Relaxed structures: amorphous Zr45Sc29Ta19Mg7 oxide

A learned potential made each cell by melting and quenching, and DFT then relaxed it at 0 K.

A cell of the glass, with its volume free (Mg3O65Sc10Ta6Zr16), relaxed in r2SCAN+rVV10:
100
Lattice="10.6233 0 0 0 10.6233 0 0 0 10.6233" pbc="T T T"
Zr 9.589 7.154 0.092
Zr 6.202 7.961 0.27
O 1.379 0.789 0.415
Zr 8.618 1.8 0.401
O 10.496 8.93 0.453
O 5.089 9.636 0.503
Zr 2.425 6.977 0.647
Ta 2.585 2.19 0.752
O 6.321 5.928 0.805
O 6.874 0.93 1.134
O 9.738 3.386 1.338
O 3.232 5.21 1.336
O 4.131 1.138 1.419
O 2.221 8.926 1.358
Zr 7.896 4.614 1.473
O 4.368 7.532 1.523
O 5.37 3.708 1.807
O 7.385 8.493 1.848
Ta 0.626 10.02 1.764
O 9.632 0.664 1.921
O 9.048 6.365 1.988
Zr 3.916 9.668 2.245
O 1.931 2.855 2.333
O 1.193 6.549 2.269
Zr 4.947 5.739 2.489
O 7.785 2.799 2.569
Sc 7.686 10.26 2.607
Zr 5.708 2.07 2.87
O 2.165 0.145 2.951
Sc 1.902 4.775 3.126
O 10.482 9.05 3.245
O 5.717 10.465 3.238
O 6.985 5.189 3.284
Zr 9.696 2.465 3.376
Sc 7.633 7.199 3.389
O 0.06 4.177 3.829
Sc 10.596 6.964 3.862
O 5.699 7.217 3.893
O 3.726 5.158 3.961
O 4.008 1.858 4.065
O 3.703 8.749 4.074
O 8.302 0.828 4.218
O 0.277 1.067 4.423
O 7.835 8.962 4.412
Ta 2.27 1.27 4.616
O 6.135 3.024 4.767
O 8.882 6.169 4.795
Sc 5.682 9.091 4.785
O 1.456 6.151 4.885
Zr 9.643 10.044 5.097
O 2.084 3.106 5.203
O 8.903 3.138 5.211
Zr 7.472 4.51 5.187
Mg 4.103 3.653 5.313
Zr 3.255 7.083 5.274
O 10.143 8.192 5.719
O 2.518 0.079 5.995
Sc 7.526 1.487 6.042
Sc 0.352 3.953 6.02
O 6.089 10.604 6.21
O 4.063 5.617 6.353
O 6.899 5.982 6.475
O 4.908 8.204 6.528
O 8.911 0.164 6.795
Zr 8.807 7.035 6.75
O 2.192 7.927 6.795
O 0.098 2.33 7
O 4.284 3.058 7.149
O 7.372 3.022 7.336
O 9.298 5.044 7.354
O 7.625 8.531 7.388
O 1.64 4.642 7.648
Zr 5.267 6.232 7.778
Ta 5.912 9.522 7.791
Zr 2.47 9.669 7.877
O 0.572 10.116 8.213
Sc 1.33 6.68 8.26
O 2.391 1.548 8.396
Ta 3.059 3.463 8.4
O 10.031 7.509 8.406
Ta 8.138 4.118 8.643
Sc 9.087 9.56 8.612
O 4.317 10.315 8.583
Zr 0.401 1.518 8.693
O 6.55 5.135 8.9
O 5.512 7.881 8.977
O 6.864 10.61 9.025
O 3.951 5.14 9.097
O 2.455 7.968 9.341
O 9.575 2.971 9.379
O 9.412 0.513 9.767
O 4.145 2.654 10.046
O 8.067 8.194 9.989
O 1.61 3.263 10.074
Sc 5.343 0.758 10.248
O 8.879 5.291 10.222
O 0.811 6.103 10.222
O 7.24 3.279 10.421
Mg 5.326 4.283 10.394
Mg 0.041 4.301 10.46

A cell of the glass, with its volume free (Mg2O68Sc11Ta7Zr16), relaxed in r2SCAN+rVV10:
104
Lattice="10.8814 0 0 0 10.8814 0 0 0 10.8814" pbc="T T T"
O 4.866 9.702 0.336
Ta 1.349 1.396 0.371
O 4.563 2.75 0.417
Zr 3.48 6.292 0.524
Sc 9.099 3.47 0.57
O 7.17 4.691 0.625
Ta 7 6.562 0.59
O 1.401 5.966 0.746
O 1.426 10.02 0.802
O 6.356 0.853 1.023
O 1.717 3.256 1.199
O 6.922 8.546 1.203
O 8.785 10.23 1.166
O 10.409 8.247 1.302
Zr 4.367 0.604 1.358
O 3.095 8.09 1.351
O 10.665 0.976 1.462
Zr 6.367 2.962 1.514
O 5.354 6.503 1.734
Zr 10.525 6.178 1.832
O 8.437 6.642 1.882
O 2.498 1.219 2.082
O 8.298 2.24 2.105
O 3.508 4.854 2.074
O 10.187 4.272 2.23
Sc 4.976 8.503 2.271
Sc 8.589 8.615 2.639
Sc 1.13 8.877 2.595
Ta 9.236 0.683 2.74
Ta 2.996 3.101 2.7
O 4.718 2.162 2.829
O 4.757 10.306 3.025
O 6.305 4.072 3.155
O 0.519 7.076 3.376
O 10.414 9.939 3.392
O 7.881 10.379 3.408
Sc 4.974 5.529 3.533
Mg 10.674 3.536 3.946
O 6.466 8.31 3.894
O 3.931 7.392 3.982
O 1.68 2.929 4.084
O 9.942 1.516 4.336
O 3.928 4.047 4.496
O 8.907 7.388 4.546
Sc 6.164 10.413 4.549
O 6.972 1.391 4.733
Mg 5.604 2.79 4.657
O 1.596 9.067 4.677
O 6.146 5.97 5.143
O 9.22 3.875 5.252
O 0.401 5.278 5.322
Sc 10.855 7.341 5.374
Ta 7.266 7.521 5.434
Sc 0.213 10.519 5.428
Zr 3.242 8.274 5.546
O 4.174 1.677 5.623
Zr 8.429 2.098 5.863
Zr 2.741 3.114 5.924
O 4.549 9.775 5.858
O 7.3 9.345 6.136
O 6.593 3.456 6.433
O 10.081 9.115 6.388
O 1.818 0.112 6.728
Ta 10.263 4.513 6.732
O 1.683 7.254 6.708
O 0.746 3.111 6.796
O 9.979 0.774 6.867
Sc 5.603 5.157 6.958
O 9.533 6.315 7.093
Zr 3.923 0.364 7.245
O 3.378 4.67 7.154
O 4.163 7.049 7.209
O 6.731 6.984 7.333
O 7.547 0.988 7.401
Zr 8.621 10.165 7.603
O 2.905 2.07 7.736
O 8.948 3.431 7.764
Sc 0.865 1.417 8.001
Ta 2.534 6.228 8.077
Zr 6.993 2.671 8.501
O 0.69 5.395 8.462
O 3.946 9.57 8.516
O 5.22 1.487 8.603
Zr 5.451 8.093 8.576
O 5.575 4.155 8.784
O 6.758 9.529 8.871
Zr 9.715 6.677 9.085
O 10.532 8.386 9.321
Zr 3.951 2.938 9.381
O 2.725 7.436 9.542
O 8.835 10.527 9.602
O 0.615 0.331 9.672
O 1.878 2.633 9.685
O 3.026 4.939 9.773
O 7.934 7.077 9.883
O 5.3 6.913 10.203
O 7.609 2.536 10.369
Zr 0.989 4.361 10.387
Sc 2.998 9.418 10.392
O 3.121 0.646 10.528
O 10.621 2.724 10.528
O 9.948 5.311 10.621
Zr 10.397 9.811 10.773
Zr 7.08 10.221 10.826

A cell of the glass, with its volume free (Mg2O63Sc9Ta7Zr15), relaxed in r2SCAN+rVV10:
96
Lattice="10.6664 0 0 0 10.6664 0 0 0 10.6664" pbc="T T T"
O 7.449 0.022 0.064
Mg 0.447 1.751 0.142
Zr 0.52 7.708 0.131
O 6.604 8.281 0.323
Sc 2.572 10.237 0.295
O 10.153 3.647 0.594
O 4.871 10.638 0.613
Sc 4.684 4.277 0.872
O 4.408 6.509 0.855
O 7.574 2.735 1.142
O 0.704 10.629 1.076
O 2.159 8.399 1.248
O 1.568 2.845 1.343
O 0.95 6.036 1.418
Sc 8.276 9.245 1.436
Zr 6.346 1.224 1.581
O 4.661 2.424 1.624
Ta 6.091 6.838 1.679
O 3.082 4.68 2.032
O 10.139 8.441 2.018
O 6.235 5.013 2.096
O 8.975 5.244 2.268
Zr 2.919 6.756 2.414
O 2.771 0.346 2.476
Zr 0.205 4.2 2.532
O 7.625 7.696 2.581
Zr 2.942 2.329 2.738
O 7.49 10.523 2.733
Zr 1.07 9.861 2.947
Sc 7.727 3.722 3.008
O 4.962 7.555 3.119
Zr 9.493 6.959 3.339
O 6.512 2.024 3.526
O 9.537 3.02 3.526
O 2.162 8.334 3.792
O 1.409 3.243 3.981
O 0.331 5.803 4.047
O 0.461 0.586 4.227
O 2.895 6.034 4.356
O 3.824 3.059 4.472
O 6.805 4.386 4.626
Zr 7.207 0.418 4.716
O 10.31 8.412 4.708
O 5.145 10.335 4.728
O 8.301 6.684 4.984
Zr 5.545 8.268 5.019
Mg 5.576 2.988 5.058
Zr 10.55 2.204 5.208
Zr 2.605 4.37 5.433
Zr 1.369 7.268 5.412
O 7.353 9.147 5.454
O 8.61 1.524 5.636
O 5.713 6.524 5.919
Ta 7.308 5.481 6.072
O 6.004 1.487 6.211
O 8.879 4.247 6.338
Sc 9.122 8.125 6.302
O 0.925 3.752 6.412
Ta 4.58 0.127 6.623
O 4.485 8.871 6.7
O 2.853 0.706 6.801
O 2.452 6.125 6.813
O 10.481 6.715 6.799
O 1.802 8.72 6.905
O 0.391 1.404 7.075
Sc 7.803 2.665 7.239
O 3.604 3.567 7.174
O 6.269 4.09 7.17
O 9.706 9.568 7.64
Sc 10.284 4.9 7.73
O 7.912 6.62 7.704
Zr 1.028 10.364 7.932
Sc 1.948 2.542 7.978
O 7.642 1.049 8.273
Zr 2.851 7.487 8.299
O 5.143 0.247 8.443
Ta 4.792 4.436 8.499
O 4.606 6.244 8.531
O 7.156 8.952 8.678
O 8.733 3.697 8.774
O 0.844 3.781 9.005
Ta 8.648 10.445 9.055
O 2.045 0.956 9.396
O 10.126 0.716 9.525
Ta 8.007 7.274 9.491
O 1.428 8.992 9.469
O 1.756 6.448 9.627
O 4.034 8.721 9.616
O 9.637 6.235 9.761
Ta 5.591 9.676 9.818
O 6.011 3.928 9.869
O 3.442 3.986 9.853
O 9.219 8.672 10.252
Zr 8.352 4.209 10.585
Sc 1.636 4.605 10.592
O 7.224 6.021 10.658

A cell of the glass, with its volume free (Mg3O63Sc10Ta6Zr15), relaxed in r2SCAN+rVV10:
97
Lattice="10.5652 0 0 0 10.5652 0 0 0 10.5652" pbc="T T T"
Ta 6.092 4.178 0.245
O 9.798 6.75 0.367
O 2.108 6.9 0.524
O 0.254 9.09 0.531
O 3.157 9.95 0.531
O 0.686 1.275 0.562
O 7.844 4.884 0.774
O 7.528 7.559 0.945
O 4.906 7.841 0.996
Zr 7.615 1.267 1.071
O 0.264 4.585 1.103
O 5.757 10.544 1.178
O 3.444 1.849 1.385
O 6.105 2.707 1.463
O 9.07 2.675 1.477
O 2.815 4.564 1.459
O 5.275 5.136 1.695
O 9.018 10.338 1.719
Sc 9.414 8.049 1.857
Ta 4.186 0.279 2.241
Zr 0.406 0.216 2.349
Zr 9.15 4.447 2.49
Sc 6.198 6.837 2.532
Sc 4.264 3.508 2.639
Sc 1.515 5.401 2.845
O 7.429 1.098 3.104
O 10.185 6.45 3.087
O 2.328 10.438 3.079
O 7.675 5.667 3.259
O 10.401 9.044 3.383
O 4.545 9.214 3.368
O 7.419 8.497 3.505
O 4.725 1.511 3.608
O 0.249 3.925 3.626
O 10.138 1.089 3.901
O 3.071 4.524 3.953
O 1.984 7.224 4.021
Sc 8.505 10.157 3.99
O 8.243 3.345 4.231
O 5.511 6.643 4.43
O 5.621 3.872 4.45
Zr 2.761 8.986 4.491
Zr 6.523 1.971 4.641
Zr 10.507 7.546 4.925
Zr 5.922 8.783 5.009
Zr 10.242 2.773 5.168
Zr 7.437 5.142 5.194
O 6.857 10.547 5.257
Zr 4.226 5.063 5.491
O 8.957 6.412 5.787
O 9.38 9.212 5.812
O 1.326 9.342 5.879
O 1.138 1.434 6.038
O 4.12 9.395 5.965
O 0.96 4.034 6.182
O 8.815 3.969 6.47
O 0.847 6.732 6.529
O 6.648 7.918 6.632
O 9.212 1.247 6.691
O 3.942 6.704 6.664
O 6.545 2.309 6.769
O 6.081 5.179 6.791
O 3.626 3.688 6.943
Ta 0.092 10.507 6.867
Mg 8.501 8.209 7.325
Zr 10.271 5.179 7.39
Sc 1.82 2.652 7.481
Mg 2.373 6.837 7.68
Mg 3.594 9.858 7.802
Zr 8.258 2.665 8.005
Zr 5.57 6.799 7.954
Sc 5.001 2.741 8.069
O 10.519 3.159 8.241
O 9.952 9.325 8.342
O 3.692 1.219 8.439
O 9.5 6.849 8.442
O 1.026 0.639 8.502
O 2.262 8.509 8.792
O 1.292 5.637 8.922
O 7.33 7.796 8.977
O 8.861 4.553 9.089
O 4.854 8.782 9.052
O 3.809 6.39 9.313
O 6.635 2.829 9.382
O 6.37 5.65 9.489
Sc 0.455 7.684 9.623
O 8.981 1.767 9.726
O 1.954 3.186 9.733
O 4.348 3.946 9.827
Ta 8.268 6.271 9.897
Sc 9.912 10.523 9.95
O 7.77 10.312 10.095
Sc 2.551 1.22 10.189
Ta 2.692 4.971 10.21
Zr 10.421 3.148 10.362
Ta 3.408 8.131 10.432
Zr 6.429 8.952 10.459

A cell of the glass, with its volume free (Mg2O68Sc11Ta7Zr16), relaxed in r2SCAN+rVV10:
104
Lattice="10.7997 0 0 0 10.7997 0 0 0 10.7997" pbc="T T T"
Ta 9.97 2.326 0.212
O 0.805 7.147 0.214
O 7.053 9.508 0.24
O 6.098 4.126 0.256
O 3.384 0.758 0.585
O 0.734 1.234 0.632
O 3.385 3.524 0.81
O 4.621 8.971 0.888
O 8.478 0.954 0.978
O 5.918 1.405 1.146
O 4.685 6.295 1.225
Zr 6.309 7.828 1.291
O 8.768 8.032 1.418
Zr 7.312 2.931 1.563
O 2.056 8.969 1.785
Ta 8.544 10.053 1.841
Zr 0.004 7.819 1.901
O 9.563 2.808 1.97
Sc 4.27 2.167 2.084
Sc 1.468 0.131 2.219
O 10.498 9.798 2.168
O 5.669 3.549 2.74
O 8.099 4.597 2.753
O 6.844 9.436 2.807
O 1.476 6.73 2.931
Sc 4.797 5.418 3.06
O 6.641 6.794 3.065
O 2.741 1.448 3.162
O 9.837 6.607 3.437
O 0.442 4.188 3.463
O 0.391 1.639 3.666
O 7.588 2.209 3.689
O 3.366 3.948 3.658
O 8.825 10.742 3.661
Sc 2.78 8.302 3.752
Zr 9.483 2.938 3.967
O 4.258 6.998 4.008
O 5.114 1.283 4.074
Ta 8.106 5.904 4.072
Mg 6.93 0.229 4.242
Ta 1.851 2.962 4.198
O 1.69 10.095 4.279
O 4.343 9.475 4.393
Ta 0.693 5.893 4.49
Sc 5.815 8.139 4.596
Zr 5.981 2.955 4.766
Sc 3.487 0.359 4.886
O 6.264 5.036 4.908
Sc 10.621 0.092 5
O 8.958 4.571 5.254
O 1.866 7.245 5.285
O 7.779 7.413 5.425
O 9.99 9.014 5.463
O 1.426 4.408 5.646
O 9.735 1.855 5.686
O 2.401 2.036 5.778
O 10.382 6.588 5.887
O 6.755 9.765 5.87
O 6.936 1.727 6.252
O 4.831 3.153 6.545
Ta 8.41 8.956 6.593
O 5.229 7.573 6.68
Zr 0.782 8.243 6.723
O 3.674 5.38 6.755
Sc 5.644 5.585 6.842
O 4.371 0.274 6.885
O 0.795 10.324 6.99
Sc 2.826 3.734 7.109
O 2.748 8.692 7.255
O 8.952 10.729 7.309
Zr 8.713 2.017 7.437
Zr 9.59 5.463 7.359
O 7.625 5.484 7.609
Zr 5.41 9.342 7.579
Mg 3.127 6.867 7.748
O 9.921 3.617 7.762
Ta 5.562 1.856 7.855
O 1.021 6.399 7.955
O 9.81 8.355 7.997
Sc 2.615 10.563 8.055
O 7.285 8.576 8.184
O 7.009 2.9 8.516
O 6.195 0.254 8.797
O 1.438 1.238 8.803
O 5.395 5.243 8.851
Zr 10.554 10.509 8.904
O 4.081 2.08 9.008
O 2.514 4.202 9.155
O 9.537 1.449 9.297
O 4.162 9.537 9.272
O 9.551 5.91 9.436
Zr 7.372 4.924 9.626
O 1.515 9.525 9.566
Zr 0.904 5.586 9.756
O 3.042 6.682 9.795
Sc 8.565 8.084 9.828
Zr 2.293 2.278 10.296
O 9.618 9.65 10.41
Zr 4.279 4.997 10.49
O 7.106 6.77 10.529
O 0.497 3.653 10.555
O 8.49 3.56 10.672
Zr 2.783 8.498 10.712
Zr 5.354 10.683 10.731

A cell of the glass, with its volume free (Mg3O65Sc10Ta6Zr16), relaxed in r2SCAN+rVV10:
100
Lattice="10.6618 0 0 0 10.6618 0 0 0 10.6618" pbc="T T T"
O 9.401 7.824 0.033
O 2.554 0.93 0.095
O 5.171 1.684 0.114
Ta 3.384 2.677 0.098
O 1.609 3.411 0.246
O 9.619 5.045 0.354
O 7.006 6.27 0.391
O 1.395 6.164 0.453
Sc 0.566 1.561 0.624
O 4.349 4.481 0.579
Zr 0.921 8.13 0.568
O 0.367 10.156 0.59
O 9.238 1.409 0.677
Sc 5.881 8.381 0.749
Sc 3.343 6.315 1.11
O 7.043 0.19 1.157
Zr 8.989 10.048 1.22
Ta 6.202 4.648 1.258
O 7.149 3.009 1.685
Zr 0.653 4.532 1.717
Zr 8.748 6.74 1.659
Mg 4.997 0.724 1.843
O 7.599 8.426 1.951
O 3.558 2.39 2.211
O 2.311 7.907 2.231
O 5.138 6.479 2.337
O 10.246 8.143 2.256
O 5.003 9.383 2.264
O 0.384 2.638 2.354
O 2.476 5.062 2.501
O 7.468 5.469 2.78
O 10.104 5.726 3.041
O 5.407 4.011 3.106
Mg 6.876 9.955 3.103
O 8.911 10.605 3.238
O 5.94 0.998 3.576
Ta 3.387 3.658 3.641
Sc 3.745 8.611 3.646
Sc 0.746 7.314 3.762
Zr 7.004 2.71 3.879
O 8.946 3.258 3.854
Ta 5.98 5.916 4.104
O 1.217 0.653 4.36
Zr 0.117 2.276 4.444
O 1.408 3.91 4.404
Zr 8.965 5.146 4.837
O 4.249 5.155 4.771
O 2.416 7.543 4.883
O 5.151 7.532 4.901
O 3.813 10.155 4.902
O 3.492 2.465 5.011
O 7.585 6.76 5.045
O 10.612 8.671 4.975
O 6.925 4.424 5.146
O 7.161 9.625 5.078
Zr 9.203 10.072 5.167
Sc 5.63 0.366 5.614
O 0.101 6.208 5.637
O 6.94 1.934 5.772
O 9.599 1.173 5.934
Zr 2.469 0.604 5.966
O 9.624 3.833 6.233
Zr 3.577 6.553 6.192
Sc 0.993 4.465 6.435
O 1.284 2.339 6.488
Sc 6.72 8.198 6.518
O 4.42 1.37 6.876
O 2.813 4.906 6.944
Zr 0.525 8.002 6.899
O 8.913 8.859 6.989
O 1.049 10.085 6.972
Mg 3.912 3.284 7.064
Sc 7.203 3.229 7.327
O 5.598 9.65 7.316
O 5.088 6.988 7.515
O 2.441 7.654 7.555
Sc 10.259 2.148 7.658
O 5.521 4.257 7.678
O 7.881 5.173 8.058
O 3.239 10.318 8.164
O 9.98 6.618 8.293
O 0.417 4.112 8.4
O 6.741 1.582 8.581
O 7.184 7.624 8.698
Zr 4.104 8.46 8.746
Zr 4.949 0.763 8.801
O 3.63 2.608 8.925
O 8.806 3.006 8.891
Zr 6.138 5.725 8.935
Ta 8.858 8.489 8.914
O 0.216 8.758 8.923
Ta 9.55 4.896 9.069
Zr 1.496 10.33 9.142
O 0.392 1.302 9.208
O 8.413 10.072 9.722
O 5.218 9.664 9.967
O 6.648 3.988 10.161
O 4.661 7.031 10.206
O 2.535 8.723 10.158
Zr 7.443 1.91 10.562
